Relaxed surfaces of IrBi2 (P21/c)

Miller indices refer to the conventional cell with roughly a = 6.9 Å, b = 6.8 Å, c = 7.0 Å, beta = 115.7°. A slab's termination, or an adsorbate's site, needn't be the most stable one. Unless it was free, the lattice is the bulk crystal's, which may come from another functional.

A (010) slab (16 Bi and 8 Ir atoms), relaxed in r2SCAN:
24
Lattice="6.944 0 0 -3.0496 6.3289 0 0 0 26.6304" pbc="T T F"
Bi 3.814 4.199 7.09
Bi 2.369 0.687 7.231
Ir -0.76 4.478 8.324
Ir 4.498 1.956 8.37
Bi 0.151 2.036 9.044
Bi 1.781 5.538 9.022
Bi 3.297 2.421 10.692
Bi -1.502 5.249 10.696
Ir 0.925 1.363 11.617
Ir 2.896 5.002 11.606
Bi 5.339 1.107 12.556
Bi 0.553 3.938 12.563
Bi 2.077 0.773 14.068
Bi 3.814 4.271 14.075
Ir 4.421 1.838 15.025
Ir -0.6 4.528 15.013
Bi 0.022 2.084 15.934
Bi 1.773 5.585 15.939
Bi 3.306 2.373 17.608
Bi -1.373 5.2 17.587
Ir 0.765 1.314 18.307
Ir 2.974 5.121 18.26
Bi 0.844 3.851 19.399
Bi 5.339 1.034 19.541

A (100) slab (16 Bi and 8 Ir atoms), relaxed in r2SCAN:
24
Lattice="6.8409 0 0 0 7.0253 0 0 0 25.1436" pbc="T T F"
Bi 5.848 3.186 7.313
Bi 4.413 6.698 7.313
Ir 6.738 0.783 8.193
Ir 3.524 4.296 8.193
Bi 2.433 1.822 8.378
Bi 0.987 5.334 8.378
Bi 5.862 1.704 10.483
Bi 4.399 5.216 10.483
Ir 3.379 2.717 10.85
Ir 0.041 6.229 10.85
Bi 2.472 0.241 11.664
Bi 0.948 3.754 11.664
Bi 4.368 2.773 13.48
Bi 5.893 6.286 13.48
Ir 3.462 0.298 14.294
Ir 6.8 3.81 14.294
Bi 0.979 1.311 14.66
Bi 2.442 4.823 14.66
Bi 4.408 1.193 16.765
Bi 5.853 4.705 16.765
Ir 0.103 2.231 16.951
Ir 3.317 5.744 16.951
Bi 2.428 3.341 17.831
Bi 0.993 6.854 17.831

A (001) slab (16 Bi and 8 Ir atoms), relaxed in r2SCAN:
24
Lattice="6.8409 0 0 0 6.944 0 0 0 25.5689" pbc="T T F"
Bi 0.946 3.633 7.419
Bi 2.408 6.936 7.565
Ir 3.294 2.458 8.016
Bi 5.804 1.477 8.391
Ir 0.085 5.948 8.438
Bi 4.384 4.843 8.763
Bi 2.424 2.109 10.496
Bi 0.971 5.342 10.812
Ir 6.817 0.936 10.919
Ir 3.446 4.454 11.474
Bi 4.361 0.038 11.623
Bi 5.888 3.285 12.011
Bi 0.953 0.609 13.558
Bi 2.48 3.856 13.946
Ir 3.395 6.384 14.095
Ir 0.024 2.958 14.65
Bi 5.87 5.497 14.757
Bi 4.417 1.786 15.072
Bi 2.457 5.996 16.806
Ir 6.756 4.89 17.131
Bi 1.037 2.418 17.178
Ir 3.547 1.437 17.553
Bi 4.433 3.902 18.004
Bi 5.894 0.261 18.15

A (11-1) slab (24 Bi and 12 Ir atoms), relaxed in r2SCAN:
36
Lattice="7.4311 0 0 -3.6392 9.0429 0 0 0 27.5862" pbc="T T F"
Bi 1.988 5.958 7.578
Bi -1.872 5.403 7.779
Bi 0.07 2.041 8.39
Bi 3.648 1.767 8.635
Ir 0.306 4.631 9.222
Ir 5.831 0.126 9.303
Ir 3.479 4.524 9.328
Ir 1.568 0.11 9.492
Bi 0.063 7.457 9.817
Bi 3.722 7.161 10.221
Bi 5.67 4.212 11.076
Bi 1.797 4.01 11.383
Bi 5.626 1.234 11.702
Bi 1.756 1.027 11.994
Bi 0.099 7.156 12.942
Bi 3.65 6.914 13.292
Ir 3.911 0.72 13.726
Ir -1.623 5.231 13.716
Ir 7.159 0.587 13.861
Ir 1.623 5.119 13.87
Bi 3.781 3.437 14.295
Bi -0.099 3.194 14.645
Bi 1.883 0.281 15.592
Bi 5.445 0.073 15.884
Bi -1.797 6.34 16.203
Bi 1.761 6.138 16.511
Bi 3.709 3.189 17.365
Bi -0.063 2.893 17.769
Ir 2.071 1.197 18.095
Ir 5.239 1.181 18.283
Ir 3.952 5.826 18.258
Ir -0.306 5.719 18.365
Bi 3.783 8.583 18.951
Bi -0.07 8.31 19.196
Bi 1.872 4.948 19.807
Bi 5.443 4.392 20.008

A (100) slab with H added as an adsorbate (16 Bi, 1 H and 8 Ir atoms), relaxed in r2SCAN with the first 12 atoms held:
25
Lattice="6.8409 0 0 0 7.0253 0 0 0 25.1436" pbc="T T F"
Bi 5.848 3.186 6.063
Bi 4.413 6.698 6.063
Ir 6.738 0.783 6.943
Ir 3.524 4.296 6.943
Bi 2.433 1.822 7.128
Bi 0.987 5.334 7.128
Bi 5.862 1.704 9.233
Bi 4.399 5.216 9.233
Ir 3.379 2.717 9.6
Ir 0.041 6.229 9.6
Bi 2.472 0.241 10.414
Bi 0.948 3.754 10.414
Bi 4.378 2.777 12.222
Bi 5.908 6.302 12.244
Ir 3.452 0.301 13.044
Ir 6.808 3.809 13.02
Bi 2.448 4.817 13.406
Bi 0.982 1.314 13.481
Bi 4.378 1.279 15.479
Bi 5.865 4.803 15.487
Ir 3.322 5.816 15.666
Ir 0.049 2.375 15.798
Bi 2.456 3.418 16.597
Bi 1.027 6.89 16.574
H 6.506 2.392 17.342

A (100) slab with CO added as an adsorbate (16 Bi, 1 C, 8 Ir and 1 O atoms), relaxed in r2SCAN with the first 12 atoms held:
26
Lattice="6.8409 0 0 0 7.0253 0 0 0 25.1436" pbc="T T F"
Bi 5.848 3.186 6.063
Bi 4.413 6.698 6.063
Ir 6.738 0.783 6.943
Ir 3.524 4.296 6.943
Bi 2.433 1.822 7.128
Bi 0.987 5.334 7.128
Bi 5.862 1.704 9.233
Bi 4.399 5.216 9.233
Ir 3.379 2.717 9.6
Ir 0.041 6.229 9.6
Bi 2.472 0.241 10.414
Bi 0.948 3.754 10.414
Bi 4.383 2.777 12.217
Bi 5.909 6.321 12.229
Ir 3.446 0.306 13.042
Ir 6.812 3.804 13.034
Bi 2.454 4.807 13.403
Bi 0.978 1.311 13.556
Bi 5.9 4.866 15.396
Bi 4.335 1.263 15.462
Ir 3.338 5.777 15.657
Ir 0.034 2.376 15.946
Bi 2.554 3.404 16.697
Bi 1.063 6.805 16.687
C 6.392 2.563 17.708
O 6.101 2.644 18.821

A (010) slab with H added as an adsorbate (16 Bi, 1 H and 8 Ir atoms), relaxed in r2SCAN with the first 12 atoms held:
25
Lattice="6.944 0 0 -3.0496 6.3289 0 0 0 26.6304" pbc="T T F"
Bi 3.814 4.199 5.84
Bi 2.369 0.687 5.981
Ir 4.498 1.956 7.12
Ir -0.76 4.478 7.074
Bi 0.151 2.036 7.794
Bi 1.781 5.538 7.772
Bi 3.297 2.421 9.442
Bi -1.502 5.249 9.446
Ir 0.925 1.363 10.367
Ir 2.896 5.002 10.356
Bi 5.339 1.107 11.306
Bi 0.553 3.938 11.313
Bi 3.817 4.286 12.827
Bi 2.03 0.807 12.86
Ir 4.436 1.857 13.758
Ir -0.599 4.506 13.755
Bi 0.004 2.089 14.745
Bi 1.751 5.594 14.679
Bi 3.382 2.368 16.367
Bi -1.31 5.195 16.374
Ir 3.003 5.141 16.971
Ir 0.89 1.31 17.173
Bi 0.933 3.882 18.183
Bi 5.407 1.044 18.326
H 1.487 0.922 18.608

A (010) slab with H added as an adsorbate (16 Bi, 1 H and 8 Ir atoms), relaxed in r2SCAN with the first 12 atoms held:
25
Lattice="6.944 0 0 -3.0496 6.3289 0 0 0 26.6304" pbc="T T F"
Bi 3.814 4.199 5.84
Bi 2.369 0.687 5.981
Ir 4.498 1.956 7.12
Ir -0.76 4.478 7.074
Bi 0.151 2.036 7.794
Bi 1.781 5.538 7.772
Bi 3.297 2.421 9.442
Bi -1.502 5.249 9.446
Ir 0.925 1.363 10.367
Ir 2.896 5.002 10.356
Bi 5.339 1.107 11.306
Bi 0.553 3.938 11.313
Bi 2.077 0.784 12.826
Bi 3.782 4.305 12.847
Ir -0.597 4.527 13.742
Ir 4.428 1.85 13.761
Bi 0.017 2.09 14.691
Bi 1.747 5.605 14.723
Bi -1.358 5.165 16.339
Bi 3.337 2.323 16.378
Ir 0.783 1.289 17.041
Ir 3.011 5.032 17.127
Bi 0.797 3.796 18.186
Bi 5.37 1.01 18.335
H 3.65 4.633 18.532

A (010) slab with CO added as an adsorbate (16 Bi, 1 C, 8 Ir and 1 O atoms), relaxed in r2SCAN with the first 12 atoms held:
26
Lattice="6.944 0 0 -3.0496 6.3289 0 0 0 26.6304" pbc="T T F"
Bi 3.814 4.199 5.84
Bi 2.369 0.687 5.981
Ir 4.498 1.956 7.12
Ir -0.76 4.478 7.074
Bi 0.151 2.036 7.794
Bi 1.781 5.538 7.772
Bi 3.297 2.421 9.442
Bi -1.502 5.249 9.446
Ir 0.925 1.363 10.367
Ir 2.896 5.002 10.356
Bi 5.339 1.107 11.306
Bi 0.553 3.938 11.313
Bi 3.82 4.271 12.808
Bi 2.047 0.8 12.858
Ir 4.454 1.852 13.775
Ir -0.602 4.502 13.764
Bi 1.759 5.588 14.664
Bi 0.031 2.085 14.765
Bi 3.371 2.433 16.322
Bi -1.403 5.182 16.309
Ir 2.934 5.156 17.001
Ir 0.883 1.335 17.273
Bi 0.774 4.021 18.204
Bi 5.281 1.067 18.313
C 1.552 0.913 18.94
O 1.954 0.655 19.991
